Relaxed structures: P63/mmc Co(10-10) on Pnnm CrB4(101)

6 cells of Co(10-10) on 2 of CrB4(101), with [0001] along [1-1-1]; the film is strained by +4.7% and −3.3% in the plane and −0.8% along its normal. The learned potential PET-MAD placed the film on the substrate, for up to three pairs of terminations. DFT then relaxed up to 6 Å on each side of the interface, with the rest of the substrate held and the rest of the film rigid, and the same atoms of each slab alone.

The interface (B80Co72Cr20), relaxed in r2SCAN+rVV10:
172
Lattice="5.4516 5.4993 0 -5.4516 5.4993 0 0 0 38.4" pbc="T T F"
B -0.941 2.125 7.574
B -1.78 4.875 7.577
B 3.671 4.875 7.577
B -0.941 7.624 7.574
B 0.681 2.382 7.741
B -3.4 5.134 7.743
B 2.052 5.134 7.743
B 0.681 7.881 7.741
Cr 0 0.33 8.054
Cr -2.72 3.079 8.051
Cr 2.731 3.079 8.051
Cr 0 5.829 8.054
B -0.724 3.733 8.256
B -1.999 6.481 8.257
B 3.453 6.481 8.257
B -0.724 9.232 8.256
B 0.976 3.998 8.423
B -3.697 6.746 8.421
B 1.755 6.746 8.421
B 0.975 9.497 8.423
B -1.737 3.457 9.822
B -0.987 6.208 9.823
B 4.465 6.208 9.823
B -1.737 8.957 9.822
B 0.707 1 9.993
B -3.43 3.751 9.994
B 2.022 3.751 9.994
B 0.707 6.499 9.993
Cr -0.001 4.406 10.408
Cr -2.724 7.156 10.407
Cr 2.728 7.156 10.407
Cr -0.001 9.905 10.408
B -0.712 2.298 10.788
B -2.014 5.049 10.788
B 3.438 5.049 10.788
B -0.712 7.797 10.788
B 0.983 2.567 10.938
B -3.708 5.315 10.937
B 1.743 5.315 10.937
B 0.983 8.066 10.938
B -1.744 2.036 12.258
B -0.982 4.786 12.258
B 4.47 4.786 12.258
B -1.744 7.535 12.258
B 2.009 2.287 12.409
B -4.734 5.036 12.409
B 0.717 5.036 12.409
B 2.009 7.786 12.409
Cr 0 2.944 12.807
Cr -2.726 5.694 12.807
Cr 2.726 5.694 12.807
Cr 0 8.443 12.807
B -0.717 0.851 13.204
B -2.009 3.601 13.204
B 3.443 3.601 13.204
B -0.717 6.351 13.204
B 0.982 1.102 13.356
B -3.708 3.852 13.356
B 1.744 3.852 13.356
B 0.982 6.601 13.356
B -0.968 3.325 14.693
B -1.734 6.068 14.699
B 3.718 6.07 14.685
B -0.972 8.813 14.688
B 0.732 3.561 14.836
B -3.436 6.311 14.835
B 2.015 6.312 14.828
B 0.732 9.06 14.838
Cr 0.014 1.469 15.227
Cr 2.736 4.22 15.222
Cr -2.71 4.23 15.253
Cr 0.018 6.981 15.251
B -1.979 2.146 15.633
B -0.705 4.891 15.649
B 4.748 4.885 15.61
B -1.984 7.636 15.638
B 1.758 2.386 15.78
B -4.453 5.138 15.79
B 0.997 5.146 15.777
B 1.775 7.887 15.785
B -0.942 1.871 17.13
B 3.709 4.627 17.103
B -1.716 4.62 17.209
B 2.024 4.861 17.243
B -0.946 7.359 17.158
B 0.742 2.119 17.3
B -3.471 4.791 17.265
B 0.808 7.544 17.281
Cr -2.688 2.77 17.643
Cr -5.438 5.494 17.62
Cr 0.036 5.532 17.628
Cr -2.71 8.246 17.607
B -0.615 3.407 18.041
B 3.486 6.191 17.962
B -0.805 9.049 18.076
B 1.053 3.78 18.232
B -1.966 6.198 18.17
B -3.69 6.475 18.214
B 1.844 6.468 18.259
B 0.895 9.091 18.273
Co -0.67 7.446 19.346
Co -3.361 4.781 19.39
Co 0.185 1.064 19.838
Co 2.955 3.873 19.758
Co -1.562 2.919 19.893
Co 1.081 5.584 19.863
Co 3.345 6.176 20.072
Co -2.914 7.041 20.141
Co 1.593 7.973 20.117
Co -0.171 9.723 20.101
Co 0.663 3.341 20.194
Co -1.183 5.26 20.177
Co -1.496 8.399 21.633
Co -2.523 3.929 21.693
Co -4.188 5.658 21.665
Co 0.232 6.691 21.683
Co 2.129 4.792 21.821
Co -0.65 2.008 21.883
Co 1.666 2.468 22.245
Co -0.199 4.347 22.238
Co 4.411 5.211 22.164
Co 2.495 7.12 22.236
Co -1.99 6.166 22.312
Co 0.716 8.919 22.296
Co 0.33 1.102 23.806
Co -1.538 2.997 23.812
Co 3.054 3.864 23.786
Co -3.341 4.801 23.806
Co 1.19 5.727 23.795
Co -0.612 7.556 23.796
Co 0.76 3.422 24.392
Co -1.059 5.257 24.411
Co 3.491 6.173 24.37
Co -2.879 7.095 24.415
Co 1.661 8.002 24.406
Co -0.161 9.844 24.399
Co -0.607 2.051 25.853
Co -2.424 3.884 25.853
Co 2.119 4.801 25.853
Co -4.241 5.717 25.853
Co 0.302 6.634 25.853
Co -1.516 8.467 25.853
Co 1.665 2.51 26.56
Co -0.153 4.343 26.56
Co 4.39 5.259 26.56
Co -1.97 6.176 26.56
Co 2.573 7.092 26.56
Co 0.756 8.925 26.56
Co 0.302 1.135 27.973
Co -1.515 2.968 27.973
Co 3.028 3.884 27.973
Co -3.333 4.801 27.973
Co 1.21 5.717 27.973
Co -0.607 7.551 27.973
Co 0.756 3.426 28.679
Co -1.061 5.259 28.679
Co 3.482 6.176 28.679
Co -2.878 7.092 28.679
Co 1.665 8.009 28.679
Co -0.153 9.842 28.679
Co -0.607 2.051 30.092
Co -2.424 3.884 30.092
Co 2.119 4.801 30.092
Co -4.241 5.717 30.092
Co 0.302 6.634 30.092
Co -1.516 8.467 30.092
Co 1.665 2.51 30.799
Co -0.153 4.343 30.799
Co 4.39 5.259 30.799
Co -1.97 6.176 30.799
Co 2.573 7.092 30.799
Co 0.756 8.925 30.799

The strained slab of P63/mmc Co(10-10) alone (Co72), relaxed in r2SCAN+rVV10:
72
Lattice="5.4516 5.4993 0 -5.4516 5.4993 0 0 0 25.6" pbc="T T F"
Co 0.348 1.183 7.311
Co -1.47 3.016 7.311
Co 3.073 3.933 7.311
Co -3.287 4.849 7.311
Co 1.256 5.766 7.311
Co -0.561 7.599 7.311
Co 0.802 3.475 7.817
Co -1.015 5.308 7.817
Co 3.528 6.224 7.817
Co -2.833 7.141 7.817
Co 1.71 8.057 7.817
Co -0.107 9.89 7.817
Co -0.561 2.1 9.33
Co -2.378 3.933 9.33
Co 2.165 4.849 9.33
Co -4.196 5.766 9.33
Co 0.347 6.683 9.33
Co -1.47 8.516 9.33
Co 1.71 2.558 9.926
Co -0.107 4.391 9.926
Co 4.436 5.308 9.926
Co -1.924 6.224 9.926
Co 2.619 7.141 9.926
Co 0.802 8.974 9.926
Co 0.347 1.183 11.441
Co -1.47 3.016 11.441
Co 3.073 3.933 11.441
Co -3.287 4.849 11.441
Co 1.256 5.766 11.441
Co -0.561 7.599 11.441
Co 0.802 3.475 12.05
Co -1.015 5.308 12.05
Co 3.528 6.224 12.05
Co -2.833 7.141 12.05
Co 1.71 8.057 12.05
Co -0.107 9.89 12.05
Co -0.561 2.1 13.507
Co -2.378 3.933 13.507
Co 2.165 4.849 13.507
Co -4.196 5.766 13.507
Co 0.347 6.683 13.507
Co -1.47 8.516 13.507
Co 1.71 2.558 14.213
Co -0.107 4.391 14.213
Co 4.436 5.308 14.213
Co -1.924 6.224 14.213
Co 2.619 7.141 14.213
Co 0.802 8.974 14.213
Co 0.347 1.183 15.626
Co -1.47 3.016 15.626
Co 3.073 3.933 15.626
Co -3.287 4.849 15.626
Co 1.256 5.766 15.626
Co -0.561 7.599 15.626
Co 0.802 3.475 16.333
Co -1.015 5.308 16.333
Co 3.528 6.224 16.333
Co -2.833 7.141 16.333
Co 1.71 8.057 16.333
Co -0.107 9.89 16.333
Co -0.561 2.1 17.746
Co -2.378 3.933 17.746
Co 2.165 4.849 17.746
Co -4.196 5.766 17.746
Co 0.347 6.683 17.746
Co -1.47 8.516 17.746
Co 1.71 2.558 18.452
Co -0.107 4.391 18.452
Co 4.436 5.308 18.452
Co -1.924 6.224 18.452
Co 2.619 7.141 18.452
Co 0.802 8.974 18.452
